Relaxed structures: Fm-3m CaS(100) on P-4m2 Ga2AsP(001) [zincblende (100)]

2 cells of CaS(100) on 2 of Ga2AsP(001), with [010] along [110]; the film is strained by −2.7% and −2.7% in the plane and +1.1% along its normal. The learned potential PET-MAD placed the film on the substrate, for up to three pairs of terminations. DFT then relaxed up to 6 Å on each side of the interface, with the rest of the substrate held and the rest of the film rigid, and the same atoms of each slab alone.

The interface (8 As, 14 Ca, 16 Ga, 8 P and 14 S atoms), relaxed in r2SCAN+rVV10:
60
Lattice="3.9122 3.9122 0 -3.9122 3.9122 0 0 0 53.76" pbc="T T F"
Ga -1.956 3.915 6.948
As 0.32 3.918 7.061
As 3.59 3.916 7.066
Ga -0.001 1.961 8.589
Ga 0.001 5.872 8.592
P -1.954 1.963 9.966
P -1.957 5.862 9.966
Ga -1.956 3.912 11.297
Ga 1.956 3.912 11.297
As 0 0 12.736
As 0 3.912 12.736
Ga 0 1.956 14.175
Ga 0 5.868 14.175
P -1.956 1.956 15.517
P 1.956 1.956 15.517
Ga -1.956 3.912 16.858
Ga 1.956 3.912 16.858
As 0 0 18.297
As 0 3.912 18.297
Ga 0 1.956 19.736
Ga 0 5.868 19.736
P -1.956 1.956 21.078
P 1.956 1.956 21.078
Ga -1.934 3.912 22.417
Ga 1.949 3.912 22.413
As -3.905 3.909 23.826
As 0.01 3.909 23.871
Ga -0.021 1.919 25.293
Ga -0.02 5.898 25.293
P -1.952 2.147 26.672
P -1.952 5.668 26.671
Ga 1.683 3.907 27.242
S 0.49 3.905 29.452
Ca -1.564 2.052 29.599
Ca -1.564 5.759 29.598
S -3.62 3.905 29.671
Ca -3.533 3.905 32.447
S -1.549 1.978 32.461
Ca 0.438 3.905 32.464
S -1.549 5.832 32.46
Ca -1.549 1.949 35.318
S -3.505 3.905 35.318
S 0.407 3.905 35.318
Ca -1.549 5.861 35.318
S -1.549 1.949 38.191
Ca -3.505 3.905 38.191
Ca 0.407 3.905 38.191
S -1.549 5.861 38.191
Ca -1.549 1.949 41.064
S -3.505 3.905 41.064
S 0.407 3.905 41.064
Ca -1.549 5.861 41.064
S -1.546 1.95 43.911
Ca -3.501 3.906 43.943
Ca 0.412 3.906 43.943
S -1.546 5.862 43.911
Ca -1.546 1.947 46.734
Ca -1.546 5.86 46.734
S -3.501 3.904 46.819
S 0.411 3.904 46.819

The strained slab of Fm-3m CaS(100) alone (14 Ca and 14 S atoms), relaxed in r2SCAN+rVV10:
28
Lattice="3.9122 3.9122 0 -3.9122 3.9122 0 0 0 30.72" pbc="T T F"
S -3.495 3.902 6.731
S 0.417 3.902 6.732
Ca -1.539 1.946 6.827
Ca -1.539 5.858 6.827
S -1.539 1.947 9.632
Ca -3.495 3.903 9.61
Ca 0.417 3.903 9.611
S -1.539 5.859 9.632
Ca -1.539 1.948 12.485
S -3.495 3.904 12.485
S 0.417 3.904 12.485
Ca -1.539 5.86 12.485
S -1.539 1.948 15.357
Ca -3.495 3.904 15.357
Ca 0.417 3.904 15.357
S -1.539 5.86 15.357
Ca -1.539 1.948 18.231
S -3.495 3.904 18.231
S 0.417 3.904 18.231
Ca -1.539 5.86 18.231
S -1.536 1.948 21.077
Ca -3.491 3.905 21.109
Ca 0.421 3.905 21.109
S -1.536 5.861 21.077
Ca -1.536 1.946 23.9
Ca -1.536 5.858 23.9
S -3.492 3.903 23.985
S 0.42 3.903 23.985

The interface (8 As, 14 Ca, 16 Ga, 8 P and 14 S atoms), relaxed in r2SCAN+rVV10:
60
Lattice="3.9122 3.9122 0 -3.9122 3.9122 0 0 0 53.76" pbc="T T F"
Ga -0.003 5.868 6.919
P -1.734 1.958 7.033
P 1.727 1.96 7.035
Ga -1.958 3.914 8.461
Ga 1.952 3.914 8.464
As -0.003 0.003 9.924
As -0.002 3.91 9.926
Ga 0 1.956 11.349
Ga 0 5.868 11.349
P -1.956 1.956 12.691
P 1.956 1.956 12.691
Ga -1.956 3.912 14.032
Ga 1.956 3.912 14.032
As 0 0 15.471
As 0 3.912 15.471
Ga 0 1.956 16.91
Ga 0 5.868 16.91
P -1.956 1.956 18.252
P 1.956 1.956 18.252
Ga -1.956 3.912 19.593
Ga 1.956 3.912 19.593
As 0 0 21.032
As 0 3.912 21.032
Ga 0.01 1.956 22.457
Ga -0.018 5.868 22.47
P -1.951 1.953 23.778
P 1.941 1.953 23.819
Ga -1.924 3.877 25.143
Ga 1.988 3.94 25.144
As 0.005 4.193 26.628
As 0.005 7.534 26.627
Ga 0.306 1.951 27.219
S 1.431 1.951 29.482
Ca 3.469 3.823 29.633
Ca -0.444 3.991 29.633
S 1.597 5.863 29.714
Ca 1.475 1.951 32.497
S -0.455 3.932 32.493
S 3.458 3.882 32.493
Ca 1.524 5.863 32.483
S 1.502 1.951 35.352
Ca -0.454 3.907 35.352
Ca 3.458 3.907 35.352
S 1.502 5.863 35.352
Ca 1.502 1.951 38.225
S -0.454 3.907 38.225
S 3.458 3.907 38.225
Ca 1.502 5.863 38.225
S 1.502 1.951 41.098
Ca -0.454 3.907 41.098
Ca 3.458 3.907 41.098
S 1.502 5.863 41.098
S -0.451 3.908 43.945
S 3.461 3.908 43.945
Ca 1.506 1.952 43.977
Ca 1.506 5.864 43.977
Ca -0.451 3.906 46.767
Ca 3.461 3.906 46.767
S 1.505 1.95 46.852
S 1.505 5.862 46.852
